Relaxed structures: GaAs0.8125Sb0.1875/AlAs on In0.1875Al0.8125As(001)

Each layer is strained to the substrate's lattice, and an alloy is one quasirandom cell.

Bulk GaAs0.8125Sb0.1875, strained in its (001) plane (GaAs0.8125Sb0.1875), relaxed in r2SCAN+rVV10:
{"group": "Pmm2", "cell": {"a": 8.123, "b": 8.123, "c": 11.462}, "sites": [["As", "1a", 0, 0, 0.4377], ["As", "1a", 0, 0, 0.9371], ["As", "1b", 0, 0.5, 0.4375], ["As", "1b", 0, 0.5, 0.9368], ["As", "1c", 0.5, 0, 0.4378], ["As", "4i", 0.2437, 0.248, 0.1898], ["As", "4i", 0.2442, 0.248, 0.6851], ["Ga", "2e", 0.2371, 0, 0.8078], ["Ga", "2e", 0.2473, 0, 0.315], ["Ga", "2f", 0.2371, 0.5, 0.3081], ["Ga", "2f", 0.2391, 0.5, 0.8061], ["Ga", "2g", 0, 0.248, 0.06], ["Ga", "2g", 0, 0.2495, 0.5584], ["Ga", "2h", 0.5, 0.2395, 0.5686], ["Ga", "2h", 0.5, 0.2499, 0.0765], ["Sb", "1c", 0.5, 0, 0.9377], ["Sb", "1d", 0.5, 0.5, 0.4372], ["Sb", "1d", 0.5, 0.5, 0.9378]]}

A superlattice of the two layers (24 Al, 44 As, 24 Ga and 4 Sb atoms), relaxed in r2SCAN:
96
Lattice="8.1232 0 0 0 8.1232 0 0 0 33.9719" pbc="T T T"
Ga 0 0.027 0.728
Ga 0 4.034 0.728
Ga 4.062 0.002 0.757
Ga 4.062 4.06 0.757
As 2.018 0.021 2.141
As 6.105 0.021 2.141
As 2.018 4.041 2.141
As 6.105 4.041 2.141
Ga 1.951 6.092 3.494
Ga 6.172 6.092 3.494
Ga 2.036 2.031 3.582
Ga 6.087 2.031 3.582
As 0 2.031 4.966
As 4.062 2.031 5.018
As 0 6.092 4.959
Sb 4.062 6.092 5.004
Ga 0 0.003 6.362
Ga 0 4.058 6.362
Ga 4.062 0.084 6.507
Ga 4.062 3.977 6.507
As 1.978 0.015 7.833
As 6.145 0.015 7.833
As 1.978 4.046 7.833
As 6.145 4.046 7.833
Ga 1.925 2.031 9.243
Ga 6.199 2.031 9.243
Ga 1.941 6.092 9.224
Ga 6.183 6.092 9.224
As 0 2.031 10.726
Sb 4.062 2.031 10.738
As 0 6.092 10.724
Sb 4.062 6.092 10.739
Ga 0 0.016 12.136
Ga 0 4.046 12.136
Ga 4.062 0 12.336
Ga 4.062 4.062 12.336
As 1.972 0.015 13.631
As 6.151 0.015 13.631
As 1.972 4.047 13.631
As 6.151 4.047 13.631
Ga 1.916 6.092 14.995
Ga 6.208 6.092 14.995
Ga 1.996 2.031 15.067
Ga 6.127 2.031 15.067
As 0 2.031 16.512
As 4.062 2.031 16.453
As 0 6.092 16.512
Sb 4.062 6.092 16.456
Al 0 0.005 17.907
Al 0 4.056 17.907
Al 4.062 0.101 17.961
Al 4.062 3.961 17.961
As 2.017 0.019 19.334
As 6.106 0.019 19.334
As 2.017 4.043 19.334
As 6.106 4.043 19.334
Al 2.035 6.092 20.715
Al 6.088 6.092 20.715
Al 2.011 2.031 20.752
Al 6.112 2.031 20.752
As 4.062 2.031 22.127
As 0 6.092 22.116
As 4.062 6.092 22.12
As 0 2.031 22.162
Al 0 4.072 23.535
Al 4.062 4.063 23.525
Al 0 8.113 23.535
Al 4.062 8.122 23.525
As 2.033 4.065 24.928
As 6.09 4.065 24.928
As 2.033 8.12 24.928
As 6.09 8.12 24.928
Al 2.031 2.031 26.325
Al 6.092 2.031 26.325
Al 2.032 6.092 26.329
Al 6.091 6.092 26.329
As 0 2.031 27.726
As 4.062 2.031 27.724
As 0 6.092 27.726
As 4.062 6.092 27.724
Al 0 -0.001 29.126
Al 0 4.062 29.126
Al 4.062 4.064 29.121
Al 4.062 8.12 29.121
As 2.034 4.066 30.522
As 6.09 4.066 30.522
As 2.034 8.119 30.522
As 6.09 8.119 30.522
Al 2.041 2.031 31.911
Al 6.082 2.031 31.911
Al 2.031 6.092 31.929
Al 6.092 6.092 31.929
As 0 2.031 33.276
As 4.062 2.031 33.319
As 0 6.092 33.325
As 4.062 6.092 33.325
